Relaxed structures: P63/mmc K3P(10-10) on F-43m GaAs(110)

2 cells of K3P(10-10) on 5 of GaAs(110), with [1-210] along [001]; the film is strained by +0.2% and +0.1% in the plane and +0.0% along its normal. The learned potential PET-MAD placed the film on the substrate, for up to three pairs of terminations. DFT then relaxed up to 6 Å on each side of the interface, with the rest of the substrate held and the rest of the film rigid, and the same atoms of each slab alone.

The interface (60 As, 60 Ga, 60 K and 20 P atoms), relaxed in r2SCAN+rVV10:
200
Lattice="0 5.6497 0 -19.9747 0 0 0 0 64" pbc="T T F"
As -15.988 1.229 7.508
As -11.993 1.229 7.508
As -7.998 1.229 7.508
As -4.003 1.229 7.508
As -0.008 1.229 7.508
Ga -17.985 2.421 8.178
Ga -13.99 2.421 8.178
Ga -9.995 2.421 8.178
Ga -6 2.421 8.178
Ga -2.005 2.421 8.178
Ga -15.981 0.015 9.662
Ga -11.986 0.015 9.662
Ga -7.991 0.015 9.662
Ga -3.996 0.015 9.662
Ga -0.001 0.015 9.662
As -17.98 4.246 9.762
As -13.985 4.246 9.762
As -9.99 4.246 9.762
As -5.995 4.246 9.762
As -2 4.246 9.762
As -15.981 1.387 11.728
As -11.986 1.387 11.728
As -7.991 1.387 11.728
As -3.996 1.387 11.728
As -0.001 1.387 11.728
Ga -17.977 2.811 11.759
Ga -13.982 2.811 11.759
Ga -9.987 2.811 11.759
Ga -5.992 2.811 11.759
Ga -1.998 2.811 11.759
Ga -15.98 0 13.741
Ga -11.985 0 13.741
Ga -7.99 0 13.741
Ga -3.995 0 13.741
Ga 0 0 13.741
As -17.977 4.237 13.741
As -13.982 4.237 13.741
As -9.987 4.237 13.741
As -5.992 4.237 13.741
As -1.997 4.237 13.741
As -15.98 1.412 15.739
As -11.985 1.412 15.739
As -7.99 1.412 15.739
As -3.995 1.412 15.739
As 0 1.412 15.739
Ga -17.977 2.825 15.739
Ga -13.982 2.825 15.739
Ga -9.987 2.825 15.739
Ga -5.992 2.825 15.739
Ga -1.997 2.825 15.739
Ga -15.98 0 17.736
Ga -11.985 0 17.736
Ga -7.99 0 17.736
Ga -3.995 0 17.736
Ga 0 0 17.736
As -17.977 4.237 17.736
As -13.982 4.237 17.736
As -9.987 4.237 17.736
As -5.992 4.237 17.736
As -1.997 4.237 17.736
As -15.98 1.412 19.733
As -11.985 1.412 19.733
As -7.99 1.412 19.733
As -3.995 1.412 19.733
As 0 1.412 19.733
Ga -17.977 2.825 19.733
Ga -13.982 2.825 19.733
Ga -9.987 2.825 19.733
Ga -5.992 2.825 19.733
Ga -1.997 2.825 19.733
Ga -15.98 0 21.731
Ga -11.985 0 21.731
Ga -7.99 0 21.731
Ga -3.995 0 21.731
Ga 0 0 21.731
As -17.977 4.237 21.731
As -13.982 4.237 21.731
As -9.987 4.237 21.731
As -5.992 4.237 21.731
As -1.997 4.237 21.731
As -15.98 1.412 23.729
As -11.985 1.412 23.729
As -7.99 1.412 23.729
As -3.995 1.412 23.729
As 0 1.412 23.729
Ga -17.977 2.825 23.729
Ga -13.982 2.825 23.729
Ga -9.987 2.825 23.729
Ga -5.992 2.825 23.729
Ga -1.997 2.825 23.729
Ga -15.969 5.584 25.646
Ga -0.023 5.589 25.649
As -17.983 4.214 25.704
As -13.944 4.222 25.721
As -2.046 4.224 25.727
Ga -7.997 5.615 25.722
Ga -11.971 0.044 25.817
Ga -4.017 0.045 25.819
As -10.02 4.208 25.765
As -5.972 4.211 25.765
As -15.958 1.425 27.576
As -0.035 1.446 27.572
As -8.004 1.511 27.657
Ga -17.979 2.772 27.681
Ga -13.916 2.782 27.703
Ga -2.073 2.809 27.731
Ga -10.104 2.814 27.816
Ga -5.912 2.827 27.82
As -12.028 1.263 28.008
As -3.974 1.292 28.005
Ga -16.015 5.247 29.065
Ga -19.952 5.269 29.055
Ga -8.018 5.359 29.197
As -14.239 3.893 29.834
As -1.776 3.97 29.847
As -17.994 4.089 29.775
As -9.952 4.138 29.888
As -6.069 4.149 29.888
Ga -3.801 5.33 30.202
Ga -12.23 5.227 30.25
K -11.957 2.406 31.429
K -3.991 2.549 31.435
K -16.231 4.648 32.486
K -19.742 4.942 32.494
P -12.668 5.352 32.69
P -3.392 5.489 32.666
K -6.554 5.597 32.697
K -9.519 4.82 32.993
K -1.277 2.176 34.016
K -14.829 1.989 34.076
P -18.043 2.154 34.434
K -4.886 2.435 34.627
K -11.273 2.116 34.67
P -8.089 2.173 34.667
K -2.958 5.095 35.932
K -18.048 4.985 35.989
K -13.153 4.984 35.954
K -7.984 5.001 36.157
P -13.065 2.194 37.643
P -3.078 2.194 37.643
K -19.746 2.176 37.661
K -16.359 2.196 37.661
K -9.759 2.176 37.661
K -6.372 2.196 37.661
P -18.044 5.002 39.303
K -14.754 5 39.285
K -11.365 5.029 39.285
P -8.057 5.002 39.303
K -4.767 5 39.285
K -1.378 5.029 39.285
K -18.067 2.182 40.919
K -13.068 2.192 40.91
K -8.079 2.182 40.919
K -3.081 2.192 40.91
K -19.746 5.001 42.545
K -16.359 5.021 42.545
P -13.065 5.018 42.526
K -9.759 5.001 42.545
K -6.372 5.021 42.545
P -3.078 5.018 42.526
P -18.044 2.177 44.187
K -14.754 2.175 44.168
K -11.365 2.204 44.169
P -8.057 2.177 44.187
K -4.767 2.175 44.168
K -1.378 2.204 44.169
K -18.067 5.007 45.803
K -13.068 5.017 45.794
K -8.079 5.007 45.803
K -3.081 5.017 45.794
K -19.746 2.176 47.429
K -16.359 2.196 47.428
P -13.065 2.194 47.41
K -9.759 2.176 47.429
K -6.372 2.196 47.428
P -3.078 2.194 47.41
P -18.044 5.002 49.071
K -14.754 5 49.052
K -11.365 5.029 49.053
P -8.057 5.002 49.071
K -4.767 5 49.052
K -1.378 5.029 49.053
K -18.063 2.177 50.624
K -8.076 2.177 50.624
K -13.069 2.194 50.775
K -3.082 2.194 50.775
K -19.755 5 52.285
K -16.348 5.003 52.273
K -9.768 5 52.285
K -6.36 5.003 52.273
P -13.057 5.015 52.444
P -3.07 5.015 52.444
P -18.051 2.176 53.832
P -8.064 2.176 53.832
K -14.816 2.174 54.068
K -11.3 2.179 54.074
K -4.829 2.174 54.068
K -1.312 2.179 54.074
K -18.035 4.997 55.595
K -8.048 4.997 55.595

The strained slab of P63/mmc K3P(10-10) alone (60 K and 20 P atoms), relaxed in r2SCAN+rVV10:
80
Lattice="0 5.6497 0 -19.9747 0 0 0 0 38.4" pbc="T T F"
K -12.994 2.027 6.963
K -3.007 2.027 6.963
K -19.76 4.848 8.486
K -16.244 4.849 8.479
K -9.773 4.848 8.486
K -6.256 4.849 8.479
P -13.01 4.848 8.725
P -3.022 4.848 8.725
P -18.004 2.012 10.108
P -8.017 2.012 10.108
K -14.714 2.019 10.271
K -11.305 2.026 10.283
K -4.727 2.019 10.271
K -1.318 2.026 10.283
K -18.009 4.834 11.778
K -8.021 4.834 11.778
K -13.028 4.846 11.932
K -3.041 4.846 11.932
K -19.692 2.004 13.504
K -16.305 2.024 13.503
P -13.012 2.022 13.485
K -9.705 2.004 13.504
K -6.318 2.024 13.503
P -3.024 2.022 13.485
P -17.991 4.831 15.145
K -14.7 4.828 15.127
P -8.003 4.831 15.145
K -4.713 4.828 15.127
K -11.311 4.857 15.127
K -1.324 4.857 15.127
K -18.013 2.011 16.761
K -13.014 2.021 16.752
K -8.025 2.011 16.761
K -3.027 2.021 16.752
K -19.692 4.829 18.387
K -16.305 4.849 18.387
P -13.012 4.847 18.369
K -9.705 4.829 18.387
K -6.318 4.849 18.387
P -3.024 4.847 18.369
P -17.991 2.006 20.029
K -14.7 2.003 20.011
K -11.311 2.032 20.011
P -8.003 2.006 20.029
K -4.713 2.003 20.011
K -1.324 2.032 20.011
K -18.013 4.835 21.645
K -13.014 4.846 21.636
K -8.025 4.835 21.645
K -3.027 4.846 21.636
K -19.692 2.004 23.271
K -16.305 2.024 23.271
P -13.012 2.022 23.252
K -9.705 2.004 23.271
K -6.318 2.024 23.271
P -3.024 2.022 23.252
P -17.991 4.831 24.913
K -14.7 4.828 24.894
P -8.003 4.831 24.913
K -4.713 4.828 24.894
K -11.311 4.857 24.895
K -1.324 4.857 24.895
K -18.009 2.005 26.466
K -8.022 2.005 26.466
K -13.016 2.022 26.618
K -3.028 2.022 26.618
K -19.701 4.829 28.128
K -16.294 4.831 28.115
K -9.714 4.829 28.128
K -6.306 4.831 28.115
P -13.003 4.843 28.286
P -3.016 4.843 28.286
P -17.997 2.004 29.674
P -8.01 2.004 29.674
K -14.762 2.002 29.91
K -11.246 2.007 29.916
K -4.775 2.002 29.91
K -1.258 2.007 29.916
K -17.981 4.825 31.437
K -7.994 4.825 31.437
